Relaxed structures: P6/mmm LaGa2(0001) on Pm-3m LaZn(110)

5 cells of LaGa2(0001) on 4 of LaZn(110), with [1-100] along [001]; the film is strained by +0.7% and −1.3% in the plane and +0.4% along its normal. The learned potential PET-MAD placed the film on the substrate, for up to three pairs of terminations. DFT then relaxed up to 6 Å on each side of the interface, with the rest of the substrate held and the rest of the film rigid, and the same atoms of each slab alone.

The interface (30 Ga, 35 La and 20 Zn atoms), relaxed in r2SCAN+rVV10:
85
Lattice="-7.4728 0 0 -3.7364 -10.5681 0 0 0 38.4" pbc="T T F"
La -7.474 -5.299 7.362
La -3.737 -5.299 7.362
La -7.474 -0.015 7.362
La -3.737 -0.015 7.362
Zn -9.337 -7.942 7.493
Zn -5.6 -7.942 7.493
Zn -5.6 -2.658 7.493
Zn -1.864 -2.658 7.493
Zn -9.336 -10.563 9.871
Zn -5.599 -10.563 9.871
Zn -9.336 -5.279 9.871
Zn -5.599 -5.279 9.871
La -7.471 -7.926 10.044
La -3.735 -7.926 10.044
La -7.471 -2.642 10.044
La -3.735 -2.642 10.044
Zn -9.341 -7.926 12.597
Zn -5.605 -7.926 12.597
La -7.473 -5.284 12.597
La -3.736 -5.284 12.597
Zn -5.605 -2.642 12.597
Zn -1.868 -2.642 12.597
La -3.736 0 12.597
La 0 0 12.597
Zn -5.602 -10.552 15.158
La -3.733 -7.939 15.236
La -7.479 -7.828 15.202
La -3.727 -2.721 15.203
La -7.474 -2.62 15.232
Zn -5.614 -0.001 15.156
Zn -5.6 -5.276 15.354
Zn -1.873 -5.277 15.378
La -3.756 -0.002 17.806
Zn -8.776 -7.727 17.947
Zn -6.174 -7.739 17.942
Zn -5.042 -2.845 17.939
Zn -2.441 -2.84 17.95
La -3.743 -5.949 17.991
La -7.478 -4.624 17.992
La -0.014 -0.004 18.034
Ga -9.97 -8.483 20.166
Ga -4.984 -8.483 20.163
Ga -6.236 -2.093 20.156
Ga -1.249 -2.095 20.175
Ga -8.735 -6.355 20.318
Ga -6.222 -6.358 20.31
Ga -5.001 -4.219 20.309
Ga -2.487 -4.221 20.316
Ga -2.457 -0.005 20.641
Ga -5.031 -0.004 20.65
La -3.738 -6.344 22.415
La -7.485 -4.234 22.415
La -7.481 -8.421 22.461
La -3.742 -2.157 22.461
La -0.009 -0.005 22.466
Ga -9.976 -8.459 24.713
Ga -4.984 -8.459 24.711
Ga -8.721 -6.346 24.711
Ga -6.24 -6.345 24.713
Ga -4.984 -4.232 24.711
Ga -2.504 -4.231 24.713
Ga -6.24 -2.118 24.713
Ga -1.248 -2.118 24.711
Ga -4.984 -0.005 24.711
Ga -2.504 -0.004 24.713
La -7.474 -8.458 26.867
La -3.738 -6.344 26.867
La -7.474 -4.231 26.867
La -3.738 -2.117 26.867
La -0.001 -0.003 26.867
Ga -9.976 -8.462 29.2
Ga -4.983 -8.462 29.196
Ga -8.72 -6.349 29.196
Ga -6.239 -6.349 29.2
Ga -4.983 -4.235 29.196
Ga -2.503 -4.235 29.2
Ga -6.239 -2.121 29.2
Ga -1.247 -2.121 29.196
Ga -4.983 -0.008 29.196
Ga -2.503 -0.008 29.2
La -7.482 -8.458 31.132
La -3.745 -6.344 31.132
La -7.482 -4.23 31.132
La -3.745 -2.117 31.132
La -0.009 -0.003 31.132

The strained slab of P6/mmm LaGa2(0001) alone (30 Ga and 15 La atoms), relaxed in r2SCAN+rVV10:
45
Lattice="-7.4728 0 0 -3.7364 -10.5681 0 0 0 24" pbc="T T F"
Ga -9.98 -8.466 6.607
Ga -5.005 -8.469 6.607
Ga -8.741 -6.355 6.607
Ga -6.244 -6.352 6.607
Ga -5.005 -4.241 6.607
Ga -2.507 -4.239 6.607
Ga -6.244 -2.125 6.607
Ga -1.269 -2.128 6.607
Ga -5.005 -0.014 6.607
Ga -2.507 -0.011 6.607
La -7.493 -8.467 8.528
La -3.756 -6.354 8.527
La -7.493 -4.24 8.527
La -3.756 -2.126 8.527
La -0.02 -0.013 8.527
Ga -4.998 -8.468 10.848
Ga -8.734 -6.354 10.848
Ga -4.998 -4.24 10.848
Ga -1.261 -2.127 10.848
Ga -4.998 -0.013 10.848
Ga -9.99 -8.467 10.851
Ga -6.253 -6.354 10.851
Ga -2.517 -4.24 10.851
Ga -6.253 -2.126 10.851
Ga -2.517 -0.013 10.851
La -7.487 -8.466 13.005
La -3.751 -6.353 13.005
La -7.487 -4.239 13.005
La -3.751 -2.126 13.005
La -0.015 -0.012 13.005
Ga -9.989 -8.471 15.338
Ga -4.997 -8.471 15.334
Ga -8.733 -6.357 15.334
Ga -6.252 -6.357 15.338
Ga -4.997 -4.244 15.334
Ga -2.516 -4.244 15.338
Ga -6.252 -2.13 15.338
Ga -1.26 -2.13 15.334
Ga -4.997 -0.016 15.334
Ga -2.516 -0.016 15.338
La -7.495 -8.466 17.27
La -3.759 -6.353 17.27
La -7.495 -4.239 17.27
La -3.759 -2.125 17.27
La -0.022 -0.012 17.27

The interface (30 Ga, 35 La and 20 Zn atoms), relaxed in r2SCAN+rVV10:
85
Lattice="-7.4728 0 0 -3.7364 -10.5681 0 0 0 38.4" pbc="T T F"
La -7.474 -5.299 7.348
La -3.737 -5.299 7.348
La -7.474 -0.015 7.348
La -3.737 -0.015 7.348
Zn -9.337 -7.942 7.48
Zn -5.6 -7.942 7.48
Zn -5.6 -2.658 7.48
Zn -1.864 -2.658 7.48
Zn -9.336 -10.563 9.857
Zn -5.599 -10.563 9.857
Zn -9.336 -5.279 9.857
Zn -5.599 -5.279 9.857
La -7.471 -7.926 10.031
La -3.735 -7.926 10.031
La -7.471 -2.642 10.031
La -3.735 -2.642 10.031
Zn -9.341 -7.926 12.583
Zn -5.605 -7.926 12.583
La -7.473 -5.284 12.583
La -3.736 -5.284 12.583
Zn -5.605 -2.642 12.583
Zn -1.868 -2.642 12.583
La -3.736 0 12.583
La 0 0 12.583
Zn -9.404 -10.561 15.114
Zn -5.431 -5.294 15.111
Zn -1.896 -0.047 15.068
La -7.508 -7.888 15.172
Zn -2.122 -5.318 15.203
La -7.505 -2.724 15.189
La -3.82 -7.957 15.492
La -3.815 -2.64 15.452
La -7.456 -5.286 17.454
La -3.829 -10.365 17.61
La -3.796 -0.229 17.592
La -3.777 -5.321 17.985
Zn -9.11 -7.881 18.122
Zn -1.675 -2.752 18.121
Zn -6.038 -2.608 18.148
Zn -6.131 -7.976 18.22
La -4.022 -7.625 20.543
La -4.011 -3.13 20.543
La -7.782 -9.531 20.598
La -7.732 -5.401 20.605
La -7.763 -1.286 20.588
Ga -2.787 -5.396 22.529
Ga -10.262 -9.633 22.659
Ga -6.514 -7.506 22.73
Ga -6.511 -3.287 22.726
Ga -2.781 -1.158 22.674
Ga -5.253 -5.395 22.76
Ga -5.269 -9.622 22.851
Ga -9.019 -7.503 22.866
Ga -1.543 -3.289 22.875
Ga -5.269 -1.165 22.855
La -7.757 -9.611 24.993
La -4.026 -7.5 24.98
La -7.745 -5.398 24.987
La -4.023 -3.292 24.978
La -7.758 -1.18 24.997
Ga -10.256 -9.624 27.228
Ga -5.264 -9.625 27.226
Ga -9 -7.511 27.226
Ga -6.519 -7.51 27.228
Ga -5.264 -5.397 27.226
Ga -2.783 -5.397 27.228
Ga -6.519 -3.283 27.228
Ga -1.527 -3.284 27.226
Ga -5.264 -1.17 27.226
Ga -2.783 -1.169 27.228
La -7.754 -9.624 29.4
La -4.018 -7.511 29.4
La -7.754 -5.397 29.4
La -4.018 -3.283 29.4
La -7.754 -1.17 29.4
Ga -10.254 -9.633 31.314
Ga -5.263 -9.633 31.314
Ga -9 -7.519 31.314
Ga -6.518 -7.519 31.314
Ga -5.263 -5.406 31.314
Ga -2.782 -5.406 31.314
Ga -6.518 -3.292 31.314
Ga -1.527 -3.292 31.314
Ga -5.263 -1.178 31.314
Ga -2.782 -1.178 31.314

The strained slab of P6/mmm LaGa2(0001) alone (30 Ga and 15 La atoms), relaxed in r2SCAN+rVV10:
45
Lattice="-7.4728 0 0 -3.7364 -10.5681 0 0 0 24" pbc="T T F"
La -7.867 -9.661 6.665
La -4.127 -7.546 6.666
La -7.866 -5.431 6.666
La -4.129 -3.319 6.666
La -7.865 -1.207 6.666
Ga -10.352 -9.66 8.602
Ga -6.614 -7.547 8.6
Ga -2.879 -5.433 8.605
Ga -6.614 -3.319 8.604
Ga -2.878 -1.205 8.601
Ga -5.362 -9.656 8.75
Ga -9.098 -7.543 8.747
Ga -5.362 -5.429 8.748
Ga -1.625 -3.314 8.744
Ga -5.362 -1.201 8.75
La -7.845 -9.655 10.968
La -4.108 -7.543 10.968
La -7.846 -5.429 10.968
La -4.108 -3.315 10.967
La -7.845 -1.202 10.967
Ga -10.346 -9.658 13.171
Ga -5.354 -9.659 13.169
Ga -9.09 -7.545 13.169
Ga -6.61 -7.545 13.171
Ga -5.354 -5.432 13.169
Ga -2.873 -5.431 13.171
Ga -6.61 -3.317 13.171
Ga -1.617 -3.318 13.169
Ga -5.354 -1.205 13.169
Ga -2.873 -1.204 13.171
La -7.844 -9.659 15.343
La -4.108 -7.545 15.343
La -7.844 -5.431 15.343
La -4.108 -3.318 15.343
La -7.844 -1.204 15.343
Ga -10.344 -9.667 17.257
Ga -5.353 -9.667 17.257
Ga -9.09 -7.554 17.257
Ga -6.608 -7.554 17.257
Ga -5.353 -5.44 17.257
Ga -2.872 -5.44 17.257
Ga -6.608 -3.326 17.257
Ga -1.617 -3.326 17.257
Ga -5.353 -1.213 17.257
Ga -2.872 -1.213 17.257
